Relaxed surfaces of Hf4BN3 (Pm-3m)

Miller indices refer to the conventional cell with roughly a = 4.6 Å. A slab's termination, or an adsorbate's site, needn't be the most stable one. Unless it was free, the lattice is the bulk crystal's, which may come from another functional.

A (100) slab (3 B, 12 Hf and 9 N atoms), relaxed in r2SCAN with the first 8 atoms held:
24
Lattice="4.592 0 0 0 4.592 0 0 0 26.4801" pbc="T T F"
Hf 0 0 12.092
N 2.296 0 12.092
N 0 2.296 12.092
Hf 2.296 2.296 12.092
N 0 0 14.388
Hf 2.296 0 14.388
Hf 0 2.296 14.388
B 2.296 2.296 14.388
N 2.296 0 7.457
N 0 2.296 7.457
Hf 2.296 2.296 7.543
Hf 0 0 7.669
B 2.296 2.296 9.741
N 0 0 9.817
Hf 2.296 0 9.835
Hf 0 2.296 9.835
Hf 0 0 16.655
N 2.296 0 16.73
N 0 2.296 16.73
Hf 2.296 2.296 16.686
N 0 0 18.869
Hf 2.296 0 18.893
Hf 0 2.296 18.893
B 2.296 2.296 19.127

A (310) slab (8 B, 32 Hf and 24 N atoms), relaxed in r2SCAN with the first 20 atoms held:
64
Lattice="4.592 0 0 0 14.5213 0 0 0 26.617" pbc="T T F"
N 0 2.178 11.856
Hf 2.296 2.178 11.856
N 0 9.439 11.856
Hf 2.296 9.439 11.856
Hf 0 0 12.582
B 2.296 0 12.582
Hf 0 7.261 12.582
N 2.296 7.261 12.582
N 0 5.082 13.309
Hf 2.296 5.082 13.309
N 0 12.343 13.309
Hf 2.296 12.343 13.309
Hf 0 2.904 14.035
N 2.296 2.904 14.035
Hf 0 10.165 14.035
B 2.296 10.165 14.035
N 0 0.726 14.761
Hf 2.296 0.726 14.761
N 0 7.987 14.761
Hf 2.296 7.987 14.761
Hf 2.296 0.692 7.621
N 0 0.664 7.67
B 2.296 13.08 8.103
N 2.296 5.64 8.291
Hf 0 5.671 8.449
Hf 0 13.091 8.359
N 0 3.695 8.978
Hf 2.296 3.658 9
N 0 10.963 9.086
Hf 2.296 10.964 9.066
B 2.296 8.747 9.534
N 2.296 1.427 9.629
Hf 0 1.544 9.59
Hf 0 8.854 9.778
Hf 2.296 6.586 10.339
N 0 6.542 10.4
N 0 13.787 10.392
Hf 2.296 13.814 10.415
B 2.296 4.351 11.104
N 2.296 11.62 11.115
Hf 0 4.362 11.218
Hf 0 11.641 11.216
Hf 0 5.815 15.385
Hf 0 13.041 15.414
B 2.296 5.819 15.517
N 2.296 13.057 15.501
Hf 2.296 3.602 16.14
N 0 3.618 16.167
Hf 2.296 10.766 16.342
N 0 10.883 16.282
Hf 0 8.614 16.848
N 2.296 8.633 16.888
Hf 0 1.39 17.05
B 2.296 1.469 17.095
N 0 13.731 17.546
Hf 2.296 13.719 17.529
Hf 2.296 6.564 17.588
N 0 6.616 17.712
Hf 0 4.428 18.136
N 2.296 4.439 18.347
Hf 0 11.764 18.277
B 2.296 11.67 18.518
Hf 2.296 2.515 19.044
N 0 2.532 19.077

A (310) slab (8 B, 32 Hf and 24 N atoms), relaxed in r2SCAN with the first 24 atoms held:
64
Lattice="4.592 0 0 0 14.5213 0 0 0 25.8909" pbc="T T F"
Hf 0 1.452 11.13
N 2.296 1.452 11.13
Hf 0 8.713 11.13
B 2.296 8.713 11.13
N 0 6.535 11.856
Hf 2.296 6.535 11.856
N 0 13.795 11.856
Hf 2.296 13.795 11.856
Hf 0 4.356 12.582
B 2.296 4.356 12.582
Hf 0 11.617 12.582
N 2.296 11.617 12.582
N 0 2.178 13.309
Hf 2.296 2.178 13.309
N 0 9.439 13.309
Hf 2.296 9.439 13.309
Hf 0 0 14.035
B 2.296 0 14.035
Hf 0 7.261 14.035
N 2.296 7.261 14.035
N 0 5.082 14.761
Hf 2.296 5.082 14.761
N 0 12.343 14.761
Hf 2.296 12.343 14.761
N 0 12.069 7.524
Hf 2.296 5.07 7.607
Hf 2.296 12.063 7.565
N 0 5.028 7.656
B 2.296 2.924 8.099
N 2.296 10.129 8.242
Hf 0 2.951 8.34
Hf 0 10.155 8.434
N 0 8.028 8.957
Hf 2.296 8.045 8.982
N 0 0.8 9.054
Hf 2.296 0.819 9.06
B 2.296 13.077 9.535
Hf 0 13.158 9.545
N 2.296 5.805 9.619
Hf 0 5.939 9.559
N 0 3.622 10.381
Hf 2.296 3.66 10.406
N 0 10.91 10.434
Hf 2.296 10.933 10.47
Hf 0 2.839 15.425
Hf 0 10.141 15.41
N 2.296 2.893 15.499
B 2.296 10.167 15.509
N 0 7.98 16.226
Hf 2.296 0.615 16.337
N 0 0.722 16.272
Hf 2.296 7.944 16.306
Hf 0 5.689 16.833
Hf 0 13.004 16.829
N 2.296 13.008 16.886
B 2.296 5.786 17.092
N 0 3.558 17.54
Hf 2.296 3.566 17.54
Hf 2.296 10.942 17.582
N 0 10.934 17.674
Hf 0 8.922 18.171
Hf 0 1.598 18.283
N 2.296 8.942 18.327
B 2.296 1.49 18.521

A (110) slab (4 B, 16 Hf and 12 N atoms), relaxed in r2SCAN:
32
Lattice="4.592 0 0 0 6.4941 0 0 0 27.9882" pbc="T T F"
N 0 4.703 7.672
Hf 2.296 4.732 7.688
B 2.296 0.019 8.959
Hf 0 3.312 9.247
N 2.296 3.342 9.171
Hf 0 6.404 9.151
Hf 2.296 1.661 10.66
N 0 4.905 10.74
N 0 1.593 10.758
Hf 2.296 4.946 10.81
Hf 0 0.035 12.344
N 2.296 0.038 12.372
Hf 0 3.243 12.386
B 2.296 3.258 12.353
N 0 1.642 13.983
Hf 2.296 1.622 13.967
N 0 4.889 14.005
Hf 2.296 4.869 14.022
B 2.296 0.011 15.636
Hf 0 3.282 15.644
N 2.296 3.285 15.617
Hf 0 6.49 15.602
N 0 1.658 17.248
Hf 2.296 1.699 17.178
N 0 4.84 17.23
Hf 2.296 4.908 17.329
Hf 0 0.065 18.741
N 2.296 0.095 18.817
Hf 0 3.157 18.837
B 2.296 3.267 19.029
N 0 1.456 20.317
Hf 2.296 1.485 20.3
